Relaxed structures: Pa-3 RuSe2(100) on F-43m InP(110)

2 cells of RuSe2(100) on 3 of InP(110), with [010] along [001]; the film is strained by +4.8% and −1.2% in the plane and −0.8% along its normal. The learned potential PET-MAD placed the film on the substrate, for up to three pairs of terminations. DFT then relaxed up to 6 Å on each side of the interface, with the rest of the substrate held and the rest of the film rigid, and the same atoms of each slab alone.

The interface (33 In, 33 P, 32 Ru and 64 Se atoms), relaxed in r2SCAN+rVV10:
162
Lattice="0 5.886 0 -12.4861 0 0 0 0 60.48" pbc="T T F"
P -10.407 4.235 7.799
P -6.245 4.235 7.799
P -2.083 4.235 7.799
In -8.327 5.468 8.46
In -4.165 5.468 8.46
In -0.003 5.468 8.46
In -10.403 2.93 10.019
In -6.24 2.93 10.019
In -2.079 2.93 10.019
P -12.484 1.466 10.119
P -8.322 1.466 10.119
P -4.16 1.466 10.119
P -10.404 4.383 12.153
P -6.242 4.383 12.153
P -2.08 4.383 12.153
In -12.484 5.865 12.213
In -8.322 5.865 12.213
In -4.16 5.865 12.213
P -8.324 1.472 14.259
P -4.162 1.472 14.259
P 0 1.472 14.259
In -10.405 2.943 14.259
In -6.243 2.943 14.259
In -2.081 2.943 14.259
In -8.324 0 16.34
In -4.162 0 16.34
In 0 0 16.34
P -10.405 4.415 16.34
P -6.243 4.415 16.34
P -2.081 4.415 16.34
P -8.324 1.472 18.421
P -4.162 1.472 18.421
P 0 1.472 18.421
In -10.405 2.943 18.421
In -6.243 2.943 18.421
In -2.081 2.943 18.421
In -8.324 0 20.502
In -4.162 0 20.502
In 0 0 20.502
P -10.405 4.415 20.502
P -6.243 4.415 20.502
P -2.081 4.415 20.502
P -8.324 1.472 22.583
P -4.162 1.472 22.583
P 0 1.472 22.583
In -10.405 2.943 22.583
In -6.243 2.943 22.583
In -2.081 2.943 22.583
P -6.241 4.463 24.618
In -8.36 5.869 24.629
In -4.118 5.851 24.616
In -12.474 0.012 24.687
P -10.42 4.369 24.73
P -2.046 4.377 24.717
P -4.192 1.542 26.61
P -8.271 1.568 26.623
In -6.219 3.047 26.705
P -0.006 1.355 26.847
In -2.048 2.895 26.839
In -10.449 2.903 26.876
In -3.957 0.005 28.547
In -8.396 5.867 28.534
P -6.166 4.556 28.828
P -2.249 4.191 29.008
P -10.265 4.344 28.966
In -0.036 5.689 28.957
Se -5.642 2.981 30.515
Se -2.651 1.424 30.622
Se -8.93 1.516 30.656
Se -12.119 2.849 30.665
Ru -3.396 3.643 31.239
Ru -6.706 0.77 31.333
Ru -9.872 3.671 31.262
Ru -0.4 0.734 31.416
Se -10.581 0.019 31.984
Se -4.22 0.022 31.961
Se -7.431 4.446 31.996
Se -1.116 4.354 32.028
Se -7.384 1.449 33.544
Se -4.242 2.983 33.524
Se -1.154 1.434 33.63
Se -10.497 2.979 33.571
Ru -9.747 0.733 34.248
Ru -6.625 3.69 34.214
Ru -3.497 0.732 34.266
Ru -0.381 3.674 34.288
Se -12.096 0.032 34.981
Se -5.85 0.038 34.95
Se -8.982 4.374 34.958
Se -2.735 4.377 34.962
Se -8.98 1.432 36.519
Se -2.737 1.432 36.519
Se -12.102 2.98 36.517
Se -5.859 2.98 36.517
Ru -6.618 0.734 37.22
Ru -0.375 0.734 37.22
Ru -9.741 3.676 37.219
Ru -3.498 3.676 37.219
Se -10.501 0.035 37.919
Se -4.258 0.035 37.919
Se -7.376 4.371 37.918
Se -1.133 4.371 37.918
Se -7.377 1.427 39.477
Se -1.134 1.427 39.477
Se -10.498 2.976 39.476
Se -4.255 2.976 39.476
Ru -9.74 0.732 40.175
Ru -3.497 0.732 40.175
Ru -6.615 3.675 40.173
Ru -0.372 3.675 40.173
Se -12.104 0.039 40.875
Se -5.861 0.039 40.875
Se -8.977 4.374 40.874
Se -2.734 4.374 40.874
Se -8.98 1.432 42.432
Se -2.737 1.432 42.432
Se -12.102 2.98 42.429
Se -5.859 2.98 42.429
Ru -6.618 0.734 43.132
Ru -0.375 0.734 43.132
Ru -9.741 3.676 43.131
Ru -3.498 3.676 43.131
Se -10.501 0.035 43.831
Se -4.258 0.035 43.831
Se -7.376 4.371 43.83
Se -1.133 4.371 43.83
Se -7.377 1.427 45.389
Se -1.134 1.427 45.389
Se -10.498 2.976 45.388
Se -4.255 2.976 45.388
Ru -9.74 0.732 46.087
Ru -3.497 0.732 46.087
Ru -6.615 3.675 46.086
Ru -0.372 3.675 46.086
Se -12.104 0.039 46.787
Se -5.861 0.039 46.787
Se -8.977 4.374 46.786
Se -2.734 4.374 46.786
Se -8.951 1.442 48.344
Se -2.708 1.442 48.344
Se -12.071 2.969 48.342
Se -5.828 2.969 48.342
Ru -6.606 0.737 49.048
Ru -0.363 0.737 49.048
Ru -9.727 3.672 49.047
Ru -3.484 3.672 49.047
Se -10.513 0.032 49.72
Se -4.27 0.032 49.72
Se -7.389 4.379 49.721
Se -1.146 4.379 49.721
Se -7.416 1.442 51.378
Se -1.173 1.442 51.378
Se -10.539 2.969 51.378
Se -4.296 2.969 51.378
Ru -9.838 0.664 51.869
Ru -3.595 0.664 51.869
Ru -6.719 3.746 51.871
Ru -0.476 3.746 51.871
Se -12.07 0.015 52.666
Se -5.827 0.015 52.666
Se -8.948 4.401 52.663
Se -2.705 4.401 52.663

The strained slab of Pa-3 RuSe2(100) alone (32 Ru and 64 Se atoms), relaxed in r2SCAN+rVV10:
96
Lattice="0 5.886 0 -12.4861 0 0 0 0 35.84" pbc="T T F"
Se -8.912 1.478 6.908
Se -2.669 1.478 6.908
Se -12.033 2.98 6.91
Se -5.79 2.98 6.91
Ru -6.699 0.821 7.693
Ru -0.456 0.822 7.693
Ru -9.82 3.638 7.693
Ru -3.577 3.638 7.693
Se -10.522 0.046 8.225
Se -4.279 0.046 8.225
Se -7.401 4.413 8.225
Se -1.158 4.413 8.225
Se -7.368 1.468 9.841
Se -1.125 1.468 9.841
Se -10.488 2.991 9.841
Se -4.245 2.991 9.841
Ru -9.719 0.754 10.524
Ru -3.476 0.754 10.524
Ru -6.598 3.705 10.523
Ru -0.355 3.705 10.523
Se -12.079 0.055 11.234
Se -5.835 0.055 11.234
Se -8.957 4.404 11.235
Se -2.714 4.404 11.235
Se -8.962 1.455 12.787
Se -2.719 1.455 12.787
Se -12.085 3.003 12.785
Se -5.841 3.003 12.785
Ru -6.6 0.758 13.488
Ru -0.357 0.758 13.488
Ru -9.724 3.699 13.487
Ru -3.481 3.699 13.487
Se -10.483 0.058 14.187
Se -4.24 0.058 14.187
Se -7.358 4.394 14.186
Se -1.115 4.394 14.186
Se -7.359 1.45 15.745
Se -1.116 1.45 15.745
Se -10.481 3 15.744
Se -4.237 3 15.744
Ru -9.723 0.755 16.442
Ru -3.48 0.755 16.442
Ru -6.597 3.698 16.441
Ru -0.354 3.698 16.441
Se -12.086 0.062 17.142
Se -5.843 0.062 17.142
Se -8.959 4.397 17.142
Se -2.716 4.397 17.142
Se -8.962 1.455 18.699
Se -2.719 1.455 18.699
Se -12.085 3.003 18.697
Se -5.841 3.003 18.697
Ru -6.6 0.758 19.4
Ru -0.357 0.758 19.4
Ru -9.724 3.699 19.399
Ru -3.481 3.699 19.399
Se -10.483 0.058 20.099
Se -4.24 0.058 20.099
Se -7.358 4.394 20.098
Se -1.115 4.394 20.098
Se -7.359 1.45 21.657
Se -1.116 1.45 21.657
Se -10.481 3 21.656
Se -4.237 3 21.656
Ru -9.723 0.755 22.355
Ru -3.48 0.755 22.355
Ru -6.597 3.698 22.354
Ru -0.354 3.698 22.354
Se -12.086 0.062 23.055
Se -5.843 0.062 23.055
Se -8.959 4.397 23.054
Se -2.716 4.397 23.054
Se -8.933 1.466 24.611
Se -2.69 1.466 24.611
Se -12.053 2.992 24.61
Se -5.81 2.992 24.61
Ru -6.588 0.76 25.316
Ru -0.345 0.76 25.316
Ru -9.709 3.695 25.315
Ru -3.466 3.695 25.315
Se -10.495 0.056 25.988
Se -4.252 0.056 25.988
Se -7.371 4.402 25.989
Se -1.128 4.402 25.989
Se -7.398 1.465 27.645
Se -1.155 1.465 27.645
Se -10.521 2.992 27.646
Se -4.278 2.992 27.646
Ru -9.82 0.687 28.136
Ru -3.577 0.687 28.136
Ru -6.701 3.77 28.139
Ru -0.458 3.77 28.139
Se -12.052 0.039 28.933
Se -5.809 0.039 28.933
Se -8.93 4.424 28.931
Se -2.687 4.424 28.931
